Relaxed structures from a DFT study of the aqueous cleavage of the Sn-O bond of Sn(CH3)(OH)2-OSn(OH)2CH3 (a cluster model of a tin-oxo resist) by HF2⁻ with NH4⁺; 3 further explicit waters, its parts already together

They can include metastable forms and fragments. Learned potentials proposed many of the starting structures.

The reactants' complex (2 C, 2 F, 21 H, 1 N, 8 O and 2 Sn atoms, singlet), relaxed in B3LYP-D4 in a continuum of water:
36
pbc="F F F"
C 2.439 2.247 -1.16
Sn 0.559 1.299 -0.852
O -0.827 2.83 -0.771
O -0.41 0.3 -2.32
O -0.051 0.588 0.912
Sn 1.043 -0.68 2.021
C 3.102 -0.237 2.293
O 0.113 -0.448 3.797
O 0.403 -2.525 1.593
F -3.108 -1.918 0.604
F 0.989 -3.071 -0.963
N -1.431 -2.195 -1.621
O -3.357 2.027 -0.715
O -2.618 0.306 1.203
O 1.819 -0.742 -0.708
H 2.271 3.329 -1.244
H 3.075 2.015 -0.295
H 2.88 1.845 -2.082
H -0.616 3.535 -1.403
H -1.11 0.868 -2.682
H 3.688 -1.098 1.946
H 3.276 -0.047 3.361
H 3.331 0.654 1.693
H -0.843 -0.597 3.723
H 0.632 -2.794 0.669
H -1.895 -2.676 -2.396
H -2.068 -2.157 -0.802
H -0.533 -2.685 -1.369
H -1.616 0.423 1.115
H -1.165 -1.224 -1.909
H -2.432 2.405 -0.784
H -3.913 2.759 -0.412
H -2.889 -0.874 0.886
H -3 0.927 0.522
H 2.759 -0.695 -0.942
H 1.502 -1.695 -0.908

The products' complex (2 C, 2 F, 21 H, 1 N, 8 O and 2 Sn atoms, singlet), relaxed in B3LYP-D4 in a continuum of water:
36
pbc="F F F"
C -1.343 1.949 -3.957
Sn -0.426 1.401 -2.126
O 1.538 1.043 -2.159
O -1.19 -0.262 -1.299
O -0.579 2.735 -0.612
Sn 1.869 -0.787 1.724
C 3.087 -2.526 1.809
O 2.139 0.736 0.427
O 0.167 -0.498 2.761
F 0.657 -1.642 0.162
F 2.823 0.361 3.14
N -1.442 1.57 1.787
O -1.61 -2.412 1.591
O 1.935 -1.746 -2.288
O -3.163 -0.343 0.492
H -1.119 1.167 -4.695
H -0.929 2.916 -4.27
H -2.424 2.024 -3.78
H 1.844 0.955 -1.214
H -0.51 -0.746 -0.776
H 2.446 -3.374 2.085
H 3.519 -2.683 0.812
H 3.873 -2.37 2.558
H -0.75 0.883 2.175
H -0.499 -1.18 2.52
H 1.848 -0.775 -2.416
H -1.057 2.052 0.94
H -1.693 2.26 2.501
H -1.125 3.502 -0.851
H -2.281 1.038 1.494
H -2.273 -1.772 1.25
H -0.882 -2.361 0.94
H 1.51 -1.874 -1.416
H 2.616 1.463 0.858
H -2.529 -0.28 -0.275
H -4.048 -0.425 0.109

An intermediate (2 C, 2 F, 21 H, 1 N, 8 O and 2 Sn atoms, singlet), relaxed in B3LYP-D4 in a continuum of water:
36
pbc="F F F"
C -3.832 0.325 -0.839
Sn -1.998 1.022 -0.02
O -2.61 1.597 1.859
O -1.195 2.842 -0.447
O -0.558 -0.201 0.66
Sn -0.155 -2.042 0.004
C 0.978 -3.448 1.122
O 1.733 -1.274 -0.959
O -0.756 -2.114 -1.932
F -2.03 -2.729 0.526
F 1.501 0.864 -2.287
N 1.573 2.609 -0.291
O -1.057 0.597 -2.151
O 1.427 0.873 2.012
O 3.462 -0.6 0.999
H -3.652 -0.658 -1.292
H -4.57 0.252 -0.029
H -4.164 1.041 -1.603
H -1.859 1.852 2.417
H -1.514 3.486 0.206
H 1.324 -4.227 0.429
H 0.332 -3.876 1.899
H 1.833 -2.919 1.563
H 1.641 -0.428 -1.512
H -1.609 -2.573 -1.986
H 0.56 2.873 -0.316
H 2.173 3.433 -0.379
H 0.622 0.46 1.575
H 1.718 1.942 -1.092
H 1.748 2.125 0.607
H -1.074 -0.387 -2.264
H -0.077 0.803 -2.218
H 2.424 -1.072 -0.27
H 1.203 1.001 2.945
H 2.785 -0.084 1.505
H 3.668 -1.366 1.556

An intermediate (2 C, 2 F, 21 H, 1 N, 8 O and 2 Sn atoms, singlet), relaxed in B3LYP-D4 in a continuum of water:
36
pbc="F F F"
C -2.501 0.956 -1.801
Sn -1.38 -0.554 -0.817
O 0.544 -0.935 -1.34
O -2.055 -2.069 0.285
O -0.728 0.482 0.909
Sn 0.617 -0.251 2.537
C -0.492 0.885 3.981
O 1.58 -1.344 1.064
O 1.998 1.279 2.094
F 1.855 -1.205 3.896
F -0.703 -1.904 2.606
N 1.741 1.487 -1.945
O 0.776 2.793 0.342
O -1.935 -2.03 -2.577
O 0.519 -3.018 -3.018
H -1.969 1.215 -2.727
H -2.566 1.822 -1.132
H -3.498 0.557 -2.029
H 1.016 -1.111 -0.468
H -1.618 -2.043 1.171
H -0.414 1.948 3.715
H -1.544 0.571 3.956
H -0.072 0.718 4.983
H 1.317 0.531 -1.792
H 2.769 0.917 1.632
H -2.266 -1.586 -3.375
H 2.764 1.421 -1.949
H 1.43 2.11 -1.163
H -0.442 1.392 0.673
H 1.428 1.87 -2.843
H 1.315 2.326 1.057
H 0.734 3.729 0.587
H -1.12 -2.529 -2.861
H 1.497 -2.291 1.253
H 0.699 -3.846 -2.546
H 0.704 -2.292 -2.361

An intermediate (2 C, 2 F, 21 H, 1 N, 8 O and 2 Sn atoms, singlet), relaxed in B3LYP-D4 in a continuum of water:
36
pbc="F F F"
C -3.96 0.03 -0.566
Sn -2.02 0.474 0.181
O -1.493 2.423 0.153
O -1.756 0.011 2.143
O -0.403 -0.259 -0.653
Sn 0.721 -1.931 -0.106
C -0.868 -3.309 0.327
O 2.36 -0.661 -0.223
O 0.608 -1.206 2.12
F 2.182 -3.285 0.522
F 1.038 -2.447 -2.067
N 1.25 2.888 0.228
O 2.388 0.875 1.936
O -0.091 0.713 -3.095
O 2.345 1.444 -1.956
H -3.979 0.288 -1.634
H -4.136 -1.044 -0.418
H -4.686 0.631 -0.003
H -2.174 3.017 0.506
H -2.522 -0.452 2.521
H -1.834 -2.801 0.196
H -0.761 -3.656 1.363
H -0.794 -4.158 -0.366
H 1.641 2.488 -0.658
H 1.242 -0.466 2.278
H -0.032 -0.027 -3.717
H 1.656 2.34 1.012
H 0.208 2.787 0.231
H 3.244 0.914 2.389
H 1.51 3.874 0.317
H 2.534 0.334 1.105
H -0.296 -0.804 2.259
H -0.236 0.289 -2.198
H 3.157 -1.212 -0.256
H 1.55 1.254 -2.504
H 2.408 0.647 -1.368
